Relaxed point defects in Ga5As3Te3 (Pc)

Each is one defect in a periodic cell, named by the atoms that it adds and removes. Nearby atoms may have rearranged, and its site needn't be the most stable one. Unless it was free, the lattice is the bulk crystal's, which may come from another functional.

One interstitial As atom (As19Ga30Te18, charge +3), relaxed in r2SCAN:
67
Lattice="9.419 0 -6.6508 0 12.3533 0 2.388 0 13.3482" pbc="T T T"
Ga 9.331 6.977 -6.566
Te 9.295 11.267 -4.248
Te 6.148 0.963 -4.1
Te 9.305 2.845 -4.081
As 9.423 7.038 -4.124
As 5.896 9.101 -4.138
Ga 8.276 9.064 -3.381
Ga 8.201 5.124 -3.279
Ga 4.686 7.116 -3.3
Ga 4.846 3.093 -3.234
Te 8.119 0.884 -0.941
As 4.747 3.075 -0.79
As 1.199 5.107 -0.82
As 8.244 5.103 -0.823
As 4.711 7.078 -0.822
Te 4.845 11.188 -0.776
Te 1.038 0.807 -0.689
Te 8.113 9.309 -0.749
Te 0.96 9.281 -0.588
Ga 10.542 1.04 -0.236
Ga 7.135 3.085 -0.054
Ga 3.572 1.051 -0.043
Ga 3.539 5.082 0.018
Ga 10.575 5.078 -0.012
Ga 10.608 9.054 0.041
Ga 7.039 7.04 0.05
Ga 3.5 9.026 0.074
Te 6.973 11.252 2.333
Te 10.573 0.916 2.508
As 3.552 5.095 2.497
As 10.588 5.102 2.489
As 7.064 7.074 2.517
As 10.59 9.042 2.529
As 3.553 9.089 2.531
Te 3.701 0.911 2.579
Te 6.96 2.863 2.567
Ga 2.269 11.077 3.24
Ga 2.387 3.112 3.342
Ga 2.345 7.088 3.33
Ga 5.918 9.099 3.263
Ga 9.404 3.194 3.445
Ga 5.867 5.133 3.368
Ga 9.376 7.06 3.379
Ga 9.28 10.978 3.354
Te 5.861 0.913 5.532
As 2.364 3.075 5.811
As 5.904 5.083 5.84
As 2.355 7.069 5.823
As 9.435 3.055 5.887
As 9.429 7.047 5.864
Te 5.79 9.253 5.919
Te 2.544 11.206 5.89
Te 9.594 11.209 5.954
Ga 4.748 3.023 6.426
Ga 8.164 1.048 6.614
Ga 11.773 3.168 6.651
Ga 8.227 5.063 6.701
Ga 4.661 7.004 6.682
Ga 8.275 9.028 6.75
Te 4.887 11.491 8.614
Te 4.726 3.106 9.158
As 8.266 5.114 9.191
As 4.739 7.05 9.154
Ga 7.106 11.161 9.941
As 3.58 9.152 9.985
Ga 3.655 0.86 10.073
Ga 3.418 5.248 10.097

One interstitial As atom (As19Ga30Te18, charge -1), loosely relaxed in r2SCAN:
67
Lattice="9.419 0 -6.6508 0 12.3533 0 2.388 0 13.3482" pbc="T T T"
Te 9.289 11.361 -4.334
As 5.939 5.218 -4.193
As 9.513 7.229 -4.191
As 5.942 9.219 -4.155
Te 6.076 1.044 -4.084
Te 9.362 3.021 -4.122
Ga 8.286 5.311 -3.386
Ga 8.302 9.203 -3.385
Ga 4.76 3.226 -3.299
Ga 4.759 7.225 -3.331
Te 8.23 0.925 -1.072
As 8.314 5.224 -0.961
As 4.769 3.157 -0.836
As 1.247 5.244 -0.829
As 4.771 7.172 -0.833
Te 4.882 11.336 -0.786
Te 1.086 9.437 -0.742
Te 8.149 9.371 -0.741
Ga 7.181 3.1 -0.272
Ga 3.451 1.169 -0.107
Ga 10.555 1.175 -0.082
Ga 3.583 5.171 0.003
Ga 0.01 7.168 0.012
Ga 3.589 9.155 0.047
Ga 7.093 7.083 0.077
As 7.66 4.013 1.87
Te 6.991 11.442 2.321
Te 3.656 0.968 2.542
As 3.625 5.16 2.496
As 10.758 5.263 2.525
As 3.6 9.21 2.512
As 10.651 9.217 2.533
Te 10.767 1.054 2.562
As 7.067 7.194 2.559
Ga 5.996 9.267 3.239
Ga 2.233 11.173 3.203
Ga 9.352 11.228 3.228
Ga 9.466 3.253 3.306
Ga 2.434 7.186 3.323
Ga 9.44 7.21 3.32
Ga 2.437 3.195 3.38
Ga 5.939 5.099 3.399
Te 6.563 2.399 3.732
As 9.489 3.204 5.805
As 2.422 7.193 5.824
As 9.493 7.193 5.832
As 2.417 3.189 5.851
As 5.938 5.269 5.874
Te 5.835 9.441 5.9
Te 2.512 11.313 5.854
Te 9.598 11.366 5.877
Te 5.678 0.861 6.17
Ga 8.203 1.209 6.596
Ga 4.766 3.257 6.655
Ga 1.203 5.203 6.662
Ga 8.282 5.196 6.666
Ga 4.736 7.19 6.746
Ga 1.228 9.158 6.715
Ga 8.323 9.176 6.718
Te 4.614 11.375 9.079
As 4.821 7.258 9.203
Te 4.636 3.061 9.283
Ga 7.015 11.215 9.917
Ga 3.598 9.215 9.982
Ga 3.613 5.356 10.062
Te 3.464 1.047 12.347
Ga 2.434 3.227 13.247

One interstitial As atom (As19Ga30Te18, charge -3), loosely relaxed in r2SCAN:
67
Lattice="9.419 0 -6.6508 0 12.3533 0 2.388 0 13.3482" pbc="T T T"
Te 9.319 11.398 -4.309
As 5.997 5.231 -4.182
As 9.482 7.197 -4.184
Te 9.371 3.042 -4.135
Te 6.125 1.139 -4.038
As 5.981 9.212 -3.998
Ga 4.779 3.298 -3.298
Ga 8.279 5.285 -3.289
Ga 4.79 7.18 -3.306
Ga 8.365 9.216 -3.344
Te 8.214 1.108 -0.921
As 4.766 3.247 -0.833
As 8.334 5.275 -0.822
As 4.77 7.228 -0.822
Te 8.201 9.461 -0.699
Te 4.895 11.417 -0.728
Ga 3.441 1.255 -0.12
Ga 7.139 3.27 -0.064
Ga 3.546 5.235 -0.043
Ga 3.552 9.224 0.013
Ga 10.57 1.38 0.067
Ga 7.097 7.19 0.069
As 3.613 5.251 2.428
Te 6.709 11.443 2.44
Te 3.664 1.118 2.52
As 10.62 5.304 2.511
As 7.08 7.255 2.527
As 3.433 9.231 2.47
Te 10.855 11.322 2.541
Te 6.989 3.031 2.563
Ga 5.76 9.197 3.209
Ga 9.551 3.21 3.279
Ga 2.431 3.31 3.327
Ga 2.379 7.181 3.301
Ga 2.269 11.283 3.264
Ga 5.925 5.291 3.363
Ga 9.093 8.221 3.638
Ga 8.702 10.606 3.745
Te 5.852 1.096 5.684
As 2.424 7.231 5.747
As 9.484 3.239 5.81
As 2.447 3.27 5.761
As 5.968 5.257 5.831
As 9.458 7.29 5.915
Te 5.816 9.399 5.898
Te 2.52 11.472 5.855
Te 9.487 11.444 6.115
Ga 4.787 3.248 6.576
Ga 8.173 1.314 6.691
Ga 1.293 5.23 6.7
Ga 8.311 5.234 6.66
Ga 4.721 7.156 6.705
Ga 11.802 7.2 6.685
Ga 1.311 9.261 6.797
Ga 8.289 9.219 6.919
As 1.652 8.053 8.9
Te 4.84 11.354 8.987
As 1.643 1.576 9.073
Te 4.71 2.968 9.223
As 4.902 7.135 9.173
Ga 3.646 9.181 9.832
Ga 3.53 5.235 9.932
Ga 7.145 11.258 9.981
Te 3.461 1.081 12.3
As 3.606 5.272 12.441
Te 3.475 9.456 12.485
Ga 2.428 3.265 13.213

One interstitial As atom (As19Ga30Te18, charge +2, atomic moments summing to 0.6 μB), loosely relaxed in r2SCAN:
67
Lattice="9.419 0 -6.6508 0 12.3533 0 2.388 0 13.3482" pbc="T T T"
Ga 9.402 7.184 -6.638
Te 9.305 11.416 -4.372
As 9.448 7.215 -4.177
As 5.917 9.247 -4.177
Te 9.315 3.023 -4.107
Te 6.11 1.083 -4.032
Ga 8.291 9.25 -3.473
Ga 4.756 3.26 -3.283
Ga 8.229 5.282 -3.308
Te 8.176 1.035 -0.99
As 4.728 7.219 -0.86
As 4.739 3.214 -0.817
As 8.266 5.208 -0.834
Te 8.172 9.37 -0.809
Te 4.859 11.373 -0.794
Ga 3.435 1.212 -0.163
Ga 10.544 1.207 -0.082
Ga 7.106 3.172 -0.079
Ga 3.533 5.225 -0.023
Ga 10.603 5.232 -0.004
Ga 7.042 7.133 0.015
Ga 3.549 9.204 0.006
Te 7.182 11.124 1.957
As 7.23 3.458 2.399
Te 3.597 1.086 2.492
As 3.563 5.241 2.468
As 10.694 5.295 2.486
As 7.113 7.203 2.483
As 10.708 9.209 2.488
As 3.546 9.257 2.474
Te 10.789 1.121 2.559
Ga 2.241 11.236 3.217
Ga 9.502 11.221 3.211
Ga 5.867 5.273 3.347
Ga 2.365 7.243 3.299
Ga 9.455 7.25 3.33
Ga 5.891 9.179 3.25
Ga 2.374 3.287 3.36
Ga 9.493 3.339 3.351
Te 6.899 1.149 3.659
As 2.376 3.222 5.827
As 9.468 3.231 5.833
As 5.964 5.246 5.806
As 2.39 7.209 5.784
As 9.475 7.215 5.821
Te 5.815 9.445 5.876
Te 2.518 11.369 5.855
Te 9.579 11.364 5.858
Te 5.682 0.95 6.291
Ga 8.289 1.223 6.68
Ga 4.687 3.366 6.672
Ga 8.289 5.226 6.681
Ga 4.698 7.164 6.658
Ga 1.245 9.186 6.677
Ga 8.304 9.18 6.709
As 4.811 7.235 9.121
Te 4.64 11.484 9.116
As 8.301 5.24 9.167
Te 4.62 3.052 9.292
Ga 3.647 9.222 9.9
Ga 7.056 11.255 9.912
Ga 3.568 5.354 10.039
Ga 7.121 7.244 9.995
Te 3.432 1.053 12.343
As 3.587 5.262 12.494
Te 3.449 9.454 12.538
Ga 2.431 3.239 13.25

One interstitial As atom (As19Ga30Te18, charge -2, atomic moments summing to 0.6 μB), loosely relaxed in r2SCAN:
67
Lattice="9.419 0 -6.6508 0 12.3533 0 2.388 0 13.3482" pbc="T T T"
Te 9.327 11.408 -4.315
As 5.988 5.225 -4.174
As 9.468 7.197 -4.177
Te 9.354 3.024 -4.133
Te 6.098 1.128 -4.043
As 5.985 9.233 -3.98
Ga 4.79 3.289 -3.273
Ga 8.275 5.273 -3.291
Ga 4.821 7.194 -3.296
Ga 8.375 9.231 -3.338
Te 8.242 1.088 -0.911
As 4.773 3.241 -0.815
As 8.331 5.272 -0.825
As 4.766 7.227 -0.822
Te 8.203 9.462 -0.685
Te 4.883 11.413 -0.743
Ga 3.442 1.25 -0.112
Ga 7.157 3.252 -0.067
Ga 10.604 1.357 0.048
Ga 3.553 5.233 -0.034
Ga 3.544 9.224 0
Ga 7.093 7.187 0.064
As 10.972 8.094 2.325
As 3.606 5.24 2.434
As 10.758 5.406 2.427
Te 6.666 11.444 2.428
Te 3.688 1.118 2.526
As 7.056 7.246 2.521
As 3.422 9.236 2.454
Te 7.042 3.04 2.573
Te 10.784 11.328 2.555
Ga 5.738 9.191 3.2
Ga 2.42 3.294 3.309
Ga 9.593 3.3 3.28
Ga 2.373 7.188 3.269
Ga 2.274 11.285 3.262
Ga 5.915 5.28 3.362
Ga 8.99 8.249 3.706
Ga 8.636 10.64 3.783
Te 5.83 1.094 5.697
As 2.458 3.262 5.743
As 2.451 7.231 5.714
As 9.493 3.256 5.805
As 5.977 5.256 5.823
As 9.448 7.29 5.94
Te 5.819 9.412 5.888
Te 2.533 11.419 5.863
Te 9.474 11.45 6.139
Ga 4.79 3.261 6.571
Ga 1.307 5.239 6.616
Ga 8.16 1.322 6.684
Ga 8.307 5.235 6.672
Ga 4.743 7.165 6.681
Ga 11.798 7.202 6.696
Ga 1.3 9.203 6.762
Ga 8.28 9.221 6.942
Te 4.778 11.294 8.973
As 1.705 1.592 9.057
As 4.947 7.119 9.149
Te 4.721 2.965 9.22
Ga 3.679 9.091 9.863
Ga 3.622 5.237 9.958
Ga 7.096 11.257 9.971
Te 3.468 1.081 12.295
As 3.611 5.275 12.455
Te 3.451 9.461 12.485
Ga 2.434 3.26 13.217

One interstitial Ga atom (As18Ga31Te18, charge +3), relaxed in r2SCAN:
67
Lattice="9.419 0 -6.6508 0 12.3533 0 2.388 0 13.3482" pbc="T T T"
Ga 9.357 7.101 -6.603
Te 9.288 11.345 -4.258
As 5.891 5.166 -4.155
Te 6.094 0.984 -4.096
Te 9.289 2.912 -4.067
As 9.427 7.14 -4.149
As 5.897 9.149 -4.142
Ga 8.274 9.152 -3.378
Ga 8.216 5.212 -3.288
Ga 4.69 7.16 -3.302
Ga 4.852 3.151 -3.222
Te 8.13 0.956 -0.937
As 4.758 3.145 -0.777
As 1.203 5.189 -0.817
As 8.257 5.172 -0.824
As 4.725 7.136 -0.821
Te 1.047 0.899 -0.666
Te 1.045 9.381 -0.735
Te 8.108 9.374 -0.746
Te 4.885 11.267 -0.745
Ga 10.554 1.111 -0.236
Ga 3.587 1.124 -0.021
Ga 7.148 3.149 -0.034
Ga 3.541 5.151 0.027
Ga 10.586 5.157 -0.004
Ga 10.599 9.126 0.048
Ga 7.046 7.101 0.054
Ga 3.543 9.097 0.069
Te 6.948 11.329 2.343
Te 10.55 0.994 2.505
As 3.547 5.161 2.506
As 10.598 5.186 2.497
As 7.071 7.141 2.518
As 3.546 9.157 2.526
As 10.615 9.15 2.524
Te 3.7 0.982 2.599
Te 6.957 2.923 2.601
Ga 2.256 11.145 3.24
Ga 2.342 7.16 3.332
Ga 5.911 9.165 3.257
Ga 9.257 11.037 3.343
Ga 2.378 3.177 3.352
Ga 5.868 5.206 3.376
Ga 9.392 7.17 3.363
Ga 9.407 3.283 3.454
Te 5.802 0.895 5.687
As 2.372 3.15 5.819
As 5.915 5.152 5.848
As 2.362 7.146 5.826
As 9.438 3.123 5.896
As 9.442 7.129 5.854
Te 5.791 9.321 5.915
Te 2.542 11.27 5.889
Te 9.601 11.278 5.948
Ga 4.757 3.089 6.426
Ga 8.165 1.104 6.607
Ga 11.773 3.256 6.669
Ga 8.244 5.14 6.702
Ga 4.67 7.072 6.697
Ga 8.275 9.101 6.742
Te 4.699 11.231 8.897
Te 4.726 3.135 9.165
As 4.752 7.148 9.167
Ga 3.518 9.094 10.004
Ga 7.104 11.176 9.982
Ga 3.598 0.922 10.103
Ga 3.438 5.315 10.096

One interstitial Ga atom (As18Ga31Te18, charge +1), loosely relaxed in r2SCAN:
67
Lattice="9.419 0 -6.6508 0 12.3533 0 2.388 0 13.3482" pbc="T T T"
Ga 9.415 7.119 -6.636
Te 9.339 11.375 -4.256
As 5.895 5.181 -4.159
As 9.453 7.147 -4.174
Te 6.034 1.036 -4.072
Te 9.342 2.993 -4.105
As 5.894 9.187 -4.142
Ga 8.281 9.173 -3.507
Ga 4.726 3.201 -3.262
Ga 8.213 5.236 -3.295
Te 8.238 1.113 -1.107
As 4.731 3.147 -0.794
As 8.279 5.152 -0.824
As 4.704 7.145 -0.835
Te 8.169 9.183 -0.847
Te 1.079 9.398 -0.754
Te 4.892 11.325 -0.734
Ga 3.437 1.146 -0.067
Ga 7.088 3.181 -0.018
Ga 3.518 5.151 0.004
Ga 10.613 5.193 0.032
Ga 6.995 7.008 0.058
Ga 3.572 9.15 0.051
Ga 8.791 11.45 0.694
As 3.57 5.194 2.494
As 10.645 5.189 2.522
As 7.122 7.137 2.506
As 3.56 9.175 2.514
Te 3.685 1.035 2.576
Te 10.766 1.039 2.593
Te 6.984 2.952 2.608
As 10.639 9.182 2.572
Te 6.877 11.431 2.7
Ga 2.362 7.181 3.341
Ga 5.906 9.096 3.284
Ga 2.302 11.186 3.264
Ga 2.407 3.225 3.382
Ga 9.481 3.217 3.424
Ga 5.881 5.229 3.39
Ga 9.455 7.172 3.376
Ga 9.396 11.183 3.402
Te 5.791 1.026 5.755
As 2.463 3.248 5.849
As 2.406 7.166 5.837
As 9.477 3.158 5.886
As 5.965 5.212 5.852
As 9.473 7.178 5.866
Te 5.782 9.375 5.912
Te 2.566 11.334 5.902
Te 9.625 11.332 6.032
Ga 1.235 1.249 6.559
Ga 8.175 1.168 6.632
Ga 4.821 3.218 6.644
Ga 8.292 5.174 6.694
Ga 4.717 7.109 6.723
Ga 1.256 9.161 6.743
Ga 8.274 9.154 6.743
Te 4.656 11.344 9.023
As 4.753 7.162 9.184
Te 4.622 2.964 9.262
Ga 3.547 5.232 10.047
Ga 7.089 7.18 10.017
Ga 3.613 9.192 9.954
Ga 7.014 11.2 9.965
Te 3.47 0.99 12.337
As 3.58 5.183 12.504
Ga 2.437 3.156 13.248

One interstitial Ga atom (As18Ga31Te18, charge +2, atomic moments summing to 0.6 μB), loosely relaxed in r2SCAN:
67
Lattice="9.419 0 -6.6508 0 12.3533 0 2.388 0 13.3482" pbc="T T T"
Te 9.352 11.413 -4.272
As 5.896 5.182 -4.163
As 9.453 7.164 -4.166
Te 6.041 1.035 -4.08
Te 9.35 3.019 -4.105
As 5.901 9.194 -4.14
Ga 8.291 9.214 -3.549
Ga 4.726 3.201 -3.273
Ga 8.208 5.254 -3.296
Te 8.25 1.139 -1.161
As 4.726 3.153 -0.803
As 1.195 5.179 -0.84
As 8.287 5.172 -0.824
As 4.709 7.152 -0.833
Te 8.242 9.167 -0.848
Te 1.089 9.394 -0.753
Te 4.911 11.325 -0.727
Ga 3.446 1.151 -0.063
Ga 7.067 3.217 -0.016
Ga 3.517 5.156 0.006
Ga 0.003 7.117 0.019
Ga 6.982 7.014 0.081
Ga 3.58 9.149 0.061
Ga 8.283 11.475 0.552
As 3.569 5.199 2.496
As 10.652 5.186 2.527
As 7.128 7.147 2.521
As 3.557 9.184 2.523
Te 3.693 1.038 2.579
Te 10.76 1.031 2.582
Te 6.98 2.954 2.601
As 10.653 9.175 2.566
Te 6.906 11.453 2.768
Ga 2.362 7.185 3.343
Ga 5.885 9.077 3.312
Ga 2.304 11.197 3.271
Ga 2.412 3.228 3.391
Ga 9.475 3.22 3.422
Ga 5.875 5.236 3.39
Ga 9.462 7.171 3.383
Ga 9.452 11.175 3.4
Te 5.796 1.002 5.78
As 5.972 5.201 5.849
As 2.431 7.14 5.838
As 9.483 3.149 5.881
As 2.449 3.211 5.856
As 9.479 7.173 5.867
Te 5.793 9.377 5.936
Te 2.55 11.317 5.918
Te 9.662 11.333 6.024
Ga 1.23 1.202 6.579
Ga 8.19 1.161 6.624
Ga 4.813 3.211 6.633
Ga 1.202 5.175 6.694
Ga 8.299 5.165 6.691
Ga 4.735 7.095 6.738
Ga 8.299 9.156 6.744
Ga 1.311 9.116 6.754
Te 4.661 11.362 9.046
As 4.76 7.161 9.196
Te 4.626 2.953 9.253
Ga 3.557 5.221 10.047
Ga 7.099 7.181 10.018
Ga 3.63 9.198 9.958
Ga 7.03 11.205 9.958
Te 3.481 0.984 12.326
Ga 2.441 3.144 13.235

Te in place of one Ga atom (As18Ga29Te19, charge +3), loosely relaxed in r2SCAN:
66
Lattice="9.419 0 -6.6508 0 12.3533 0 2.388 0 13.3482" pbc="T T T"
Ga 9.349 7.115 -6.556
Te 9.332 11.321 -4.291
Te 5.989 1.003 -4.084
As 5.889 5.174 -4.149
As 9.438 7.084 -4.109
As 5.924 9.152 -4.127
Te 9.128 2.721 -3.62
Ga 8.299 9.144 -3.372
Ga 4.702 3.206 -3.287
Ga 4.702 7.173 -3.298
Ga 4.736 11.134 -3.289
Ga 8.167 5.213 -3.188
Te 8.32 1.272 -1.205
As 4.729 3.118 -0.826
As 8.259 5.298 -0.752
As 4.726 7.154 -0.806
Te 1.068 9.347 -0.68
Te 8.185 9.447 -0.745
Te 5.056 11.241 -0.684
Ga 3.54 1.012 -0.191
Te 0.079 3.145 -0.03
Ga 7.086 3.305 -0.037
Ga 3.572 5.124 0.032
Ga 7.037 7.222 0.097
Ga 3.587 9.132 0.102
Te 6.976 11.395 2.399
Te 3.595 1.011 2.473
As 3.494 5.138 2.514
As 10.6 5.209 2.503
Te 10.703 1.015 2.552
Te 6.943 2.941 2.56
As 7.055 7.201 2.552
As 3.561 9.172 2.561
As 10.629 9.191 2.552
Ga 9.449 3.21 3.332
Ga 5.914 9.233 3.315
Ga 2.276 11.159 3.287
Ga 9.33 11.166 3.306
Ga 2.348 3.151 3.448
Ga 5.847 5.229 3.354
Ga 2.359 7.168 3.362
Ga 9.401 7.201 3.354
Te 5.853 1.082 5.595
As 9.344 3.139 5.83
As 5.948 5.252 5.819
As 2.403 7.183 5.848
As 2.466 3.2 5.891
As 9.461 7.178 5.851
Te 2.598 11.342 5.933
Te 9.668 11.315 5.946
Te 5.821 9.466 5.987
Ga 8.163 1.034 6.638
Ga 1.248 1.186 6.585
Ga 4.844 3.235 6.578
Ga 1.198 5.192 6.669
Ga 8.253 5.226 6.715
Ga 4.727 7.176 6.693
Ga 1.249 9.173 6.731
Ga 8.314 9.16 6.757
Te 4.626 3.015 9.18
As 4.77 7.208 9.166
Te 4.602 11.47 9.414
Ga 3.517 5.263 9.922
Ga 3.53 9.12 10.049
Te 3.759 0.64 11.744
As 3.636 5.314 12.412

Te in place of one Ga atom (As18Ga29Te19, charge +1), relaxed in r2SCAN:
66
Lattice="9.419 0 -6.6508 0 12.3533 0 2.388 0 13.3482" pbc="T T T"
Ga 9.394 7.102 -6.624
Te 9.076 11.273 -4.449
As 5.913 5.181 -4.167
As 9.427 7.139 -4.157
Te 6.04 1.005 -4.071
Te 9.349 2.951 -4.061
Ga 8.194 9.095 -3.374
Ga 4.746 3.211 -3.286
Ga 8.228 5.208 -3.275
Te 8.207 0.982 -0.936
As 4.779 3.182 -0.831
As 1.213 5.189 -0.83
As 8.285 5.201 -0.812
As 4.747 7.157 -0.842
Te 8.157 9.416 -0.756
Te 4.823 11.334 -0.778
Ga 3.476 1.228 -0.065
Ga 7.146 3.169 -0.064
Ga 10.559 1.177 0.028
Ga 3.549 5.166 0.007
Ga 10.612 5.153 0.048
Ga 7.067 7.134 0.046
Ga 3.557 9.136 -0.002
Te 6.977 11.348 2.305
Te 4.01 1.373 2.515
As 3.563 5.216 2.505
As 10.643 5.185 2.541
As 7.107 7.155 2.516
As 3.62 9.01 2.474
Te 7.007 3.003 2.583
As 10.614 9.169 2.574
Te 10.782 1.05 2.67
Te 2.221 11.237 3.214
Ga 5.993 9.191 3.282
Ga 9.343 11.21 3.251
Ga 9.48 3.22 3.449
Ga 2.419 3.254 3.407
Ga 5.874 5.244 3.39
Ga 2.314 7.131 3.379
Ga 9.432 7.169 3.385
Te 5.835 1.008 5.711
As 2.416 3.164 5.878
As 9.492 3.167 5.91
As 5.935 5.194 5.853
As 2.38 7.158 5.86
As 9.459 7.152 5.872
Te 5.81 9.38 5.914
Te 9.568 11.324 5.897
Te 2.663 11.321 6.245
Ga 8.196 1.175 6.631
Ga 4.785 3.174 6.617
Ga 8.266 5.159 6.7
Ga 4.71 7.113 6.708
Ga 8.297 9.141 6.74
Ga 1.221 9.137 6.771
Te 4.545 11.377 9.08
As 4.749 7.147 9.174
As 8.231 9.17 9.208
Te 4.642 2.956 9.257
Ga 3.568 9.148 9.931
Ga 6.976 11.197 9.913
Ga 7.07 7.154 10.016
Ga 3.546 5.219 10.051
Te 3.478 0.986 12.446
Te 3.446 9.367 12.571
Ga 2.446 3.177 13.297

Te in place of one Ga atom (As18Ga29Te19, charge +2, atomic moments summing to 0.6 μB), relaxed in r2SCAN:
66
Lattice="9.419 0 -6.6508 0 12.3533 0 2.388 0 13.3482" pbc="T T T"
Ga 9.389 7.112 -6.577
Te 9.342 11.323 -4.291
As 5.901 5.169 -4.152
Te 5.987 0.999 -4.104
As 9.443 7.094 -4.122
As 5.922 9.162 -4.131
Te 9.197 2.743 -3.643
Ga 8.3 9.148 -3.379
Ga 4.711 3.201 -3.285
Ga 4.715 7.174 -3.304
Ga 4.697 11.144 -3.31
Ga 8.2 5.192 -3.217
Te 8.253 1.142 -1.082
As 4.748 3.133 -0.822
As 8.265 5.268 -0.767
As 4.758 7.185 -0.808
Te 1.071 9.367 -0.702
Te 8.185 9.44 -0.748
Te 5.011 11.278 -0.694
Ga 3.508 1.07 -0.15
Te 0.079 3.178 -0.021
Ga 7.106 3.255 -0.045
Ga 3.621 5.159 0.025
Ga 10.612 5.184 0.027
Ga 7.066 7.207 0.086
Ga 3.586 9.155 0.094
Te 6.986 11.388 2.39
Te 3.625 1.011 2.501
As 3.518 5.156 2.509
As 10.609 5.196 2.518
As 7.078 7.192 2.544
Te 10.719 1.019 2.571
Te 6.925 2.947 2.557
As 3.571 9.177 2.557
As 10.638 9.186 2.557
Ga 9.422 3.2 3.337
Ga 5.933 9.223 3.302
Ga 2.285 11.166 3.294
Ga 9.343 11.168 3.3
Ga 2.368 3.166 3.438
Ga 5.859 5.235 3.358
Ga 2.362 7.175 3.358
Ga 9.418 7.195 3.365
Te 5.757 1.031 5.634
As 9.248 3.092 5.803
As 5.937 5.245 5.823
As 2.393 7.181 5.849
As 2.444 3.192 5.891
As 9.477 7.15 5.86
Te 2.583 11.339 5.941
Te 9.632 11.318 5.943
Te 5.828 9.443 5.964
Ga 8.089 1.025 6.616
Ga 1.203 1.178 6.597
Ga 4.818 3.227 6.577
Ga 8.245 5.189 6.706
Ga 4.717 7.17 6.691
Ga 1.245 9.173 6.736
Ga 8.321 9.14 6.751
Te 4.632 3.012 9.185
As 4.779 7.213 9.157
Te 4.602 11.46 9.361
Ga 3.538 5.271 9.933
Ga 3.558 9.146 10.021
Te 3.692 0.791 11.859
As 3.73 5.352 12.398

As in place of one Ga atom (As19Ga29Te18, charge +2), relaxed in r2SCAN:
66
Lattice="9.419 0 -6.6508 0 12.3533 0 2.388 0 13.3482" pbc="T T T"
Ga 9.366 7.111 -6.579
Te 9.336 11.309 -4.312
Te 5.999 0.988 -4.078
As 5.898 5.169 -4.146
As 9.438 7.093 -4.124
As 5.903 9.171 -4.129
Te 9.184 2.74 -3.776
Ga 8.283 9.147 -3.382
Ga 4.724 3.19 -3.277
Ga 4.7 7.176 -3.313
Ga 8.191 5.197 -3.217
Te 8.331 1.258 -1.237
As 4.747 3.145 -0.808
As 8.275 5.274 -0.774
As 4.718 7.159 -0.815
Te 8.151 9.441 -0.756
Te 1.073 9.34 -0.741
Te 4.894 11.331 -0.732
Ga 3.448 1.139 -0.095
As 0.065 3.219 0.025
Ga 7.117 3.271 -0.036
Ga 3.546 5.136 0.028
Ga 7.036 7.194 0.077
Ga 3.571 9.149 0.079
Te 6.983 11.358 2.366
Te 3.648 0.999 2.543
As 3.511 5.137 2.517
As 10.622 5.2 2.508
As 7.067 7.165 2.536
As 3.568 9.169 2.543
As 10.633 9.174 2.545
Te 10.724 0.997 2.562
Te 6.989 2.922 2.576
Ga 5.926 9.197 3.3
Ga 2.273 11.151 3.287
Ga 9.333 11.152 3.299
Ga 2.372 3.147 3.45
Ga 9.497 3.201 3.362
Ga 5.865 5.2 3.36
Ga 2.361 7.169 3.351
Ga 9.41 7.19 3.357
Te 5.903 1.05 5.632
As 5.976 5.214 5.828
As 2.402 7.177 5.84
As 9.511 3.149 5.866
As 2.47 3.186 5.896
As 9.463 7.176 5.854
Te 2.584 11.327 5.926
Te 9.662 11.3 5.935
Te 5.806 9.432 5.957
Ga 8.237 1.09 6.637
Ga 1.23 1.174 6.589
Ga 4.859 3.195 6.589
Ga 1.209 5.183 6.673
Ga 8.301 5.19 6.711
Ga 4.734 7.139 6.699
Ga 1.225 9.164 6.728
Ga 8.297 9.158 6.753
Te 4.646 2.969 9.198
As 4.763 7.171 9.171
Te 4.56 11.444 9.267
Ga 3.531 5.222 9.965
Ga 3.571 9.158 9.969
Ga 6.998 11.151 9.976
Te 3.462 1.104 12.167
As 3.587 5.222 12.456

As in place of one Ga atom (As19Ga29Te18, charge +1, atomic moments summing to 0.6 μB), loosely relaxed in r2SCAN:
66
Lattice="9.419 0 -6.6508 0 12.3533 0 2.388 0 13.3482" pbc="T T T"
Ga 9.392 7.114 -6.605
Te 9.333 11.317 -4.304
As 5.912 5.17 -4.153
Te 6.025 1 -4.08
As 9.447 7.111 -4.142
As 5.914 9.175 -4.131
Te 9.242 2.8 -3.76
Ga 8.292 9.15 -3.388
Ga 4.733 3.193 -3.278
Ga 4.713 7.177 -3.321
Ga 8.222 5.195 -3.243
Te 8.216 1.079 -1.019
As 4.753 3.156 -0.809
As 8.274 5.243 -0.787
As 4.736 7.177 -0.82
Te 1.075 9.369 -0.753
Te 8.156 9.422 -0.755
Te 4.882 11.336 -0.742
Ga 3.452 1.162 -0.072
Ga 10.59 1.166 -0.049
As 0.043 3.218 0.024
Ga 7.123 3.224 -0.042
Ga 3.563 5.161 0.012
Ga 7.054 7.17 0.068
Ga 3.57 9.159 0.075
Te 6.988 11.356 2.363
As 3.536 5.159 2.509
As 10.626 5.193 2.512
As 7.086 7.166 2.53
As 3.572 9.181 2.542
As 10.643 9.18 2.549
Te 3.672 1.015 2.564
Te 10.757 1.004 2.584
Te 6.966 2.942 2.577
Ga 2.365 7.177 3.343
Ga 5.941 9.195 3.29
Ga 2.276 11.173 3.279
Ga 9.344 11.168 3.289
Ga 2.378 3.177 3.439
Ga 9.473 3.192 3.358
Ga 5.873 5.218 3.37
Ga 9.425 7.19 3.358
Te 5.837 1.032 5.662
As 9.444 3.131 5.837
As 5.955 5.211 5.839
As 2.396 7.175 5.838
As 2.441 3.175 5.896
As 9.468 7.166 5.856
Te 5.809 9.426 5.937
Te 2.566 11.329 5.921
Te 9.627 11.314 5.933
Ga 8.183 1.104 6.629
Ga 4.819 3.193 6.606
Ga 1.201 5.177 6.672
Ga 8.286 5.174 6.701
Ga 4.726 7.144 6.696
Ga 1.229 9.163 6.73
Ga 8.299 9.151 6.75
Te 4.603 11.392 9.145
Te 4.641 2.967 9.228
As 4.774 7.175 9.161
Ga 3.544 5.238 9.972
Ga 3.592 9.167 9.954
Ga 7.006 11.164 9.962
Te 3.473 1.072 12.238
As 3.634 5.249 12.436
